Computed properties of Ca2Co2SiN (Immm)

This crystal was built from Ca2Co2GeN (Immm; itself a constructed crystal) by replacing Ge by Si.

r2SCAN: meta-GGA DFT (VASP), gave the structure
PBEsol: plane-wave DFT (VASP), relaxed for itself
MACE-MPA-0: machine-learned potential, relaxed for itself

Computing times, on virtual CPUs of a shared Intel Xeon server
Method | k-points | One run
r2SCAN (VASP) | 11×11×11 | not given
r2SCAN (GPAW) | 11×11×11 | 14 min on 8 CPUs
PBEsol (VASP) | 11×11×11 | not given
MS1 (VASP) | 11×11×11 | not given
MACE-MPA-0 | n/a | under 1 s on 1 CPU
PBEsol+DMFT (w2dynamics) | 10×10×10 | not given
One run is the wall time to compute the 6-atom cell from scratch, at fixed geometry with those k-points, plus any analysis of its bands, orbitals and charges, which differs between methods. DMFT's k-points and times are for primitive cells, which can have fewer atoms, and one run covers its bands and all the iterations of its loop.

The properties listed below are for a state with no moment on Co. The density of states is a broadened average over interpolated bands, and can be 20% or more from the value at the Fermi level itself. The k-mesh alone can make changes of about 3% in the density of states, so its trend here is hardly resolved.

data_Ca2Co2SiN
_symmetry_space_group_name_H-M 'Immm'
_symmetry_Int_Tables_number 71
_cell_length_a 3.731
_cell_length_b 6.02
_cell_length_c 8.801
_cell_angle_alpha 90
_cell_angle_beta 90
_cell_angle_gamma 90
loop_
_atom_site_label
_atom_site_fract_x
_atom_site_fract_y
_atom_site_fract_z
N1 0 0.5 0
Ca1 0 0 0.3128
Co1 0 0.2101 0
Si1 0.5 0 0

Formation energy (eV/atom): r2SCAN gives −0.628, PBEsol gives −0.702, MACE-MPA-0 gives −0.590
Volume per atom (Å³): r2SCAN gives 16.47, PBEsol gives 16.17, MACE-MPA-0 gives 16.26
Bulk modulus (GPa): MACE-MPA-0 gives 74
Density of states at E_F (states/eV per atom): r2SCAN gives 0.49, PBEsol gives 0.53

It has no band gap in r2SCAN, and the states at the Fermi level are mainly Co d. Dynamical mean-field theory (PBEsol+DMFT in w2dynamics; U = 8.1 eV and J = 0.88 eV on Co d; a static U of 6 eV on N p) describes the paramagnet at 600 K. Such results depend on U and J, and some true Mott insulators stay metals. The paramagnet is a Fermi liquid. It has a mass enhancement of 1.4 and no large unscreened d moment.

At 0 K, MACE-MPA-0 finds no imaginary vibration in a supercell of 48 atoms.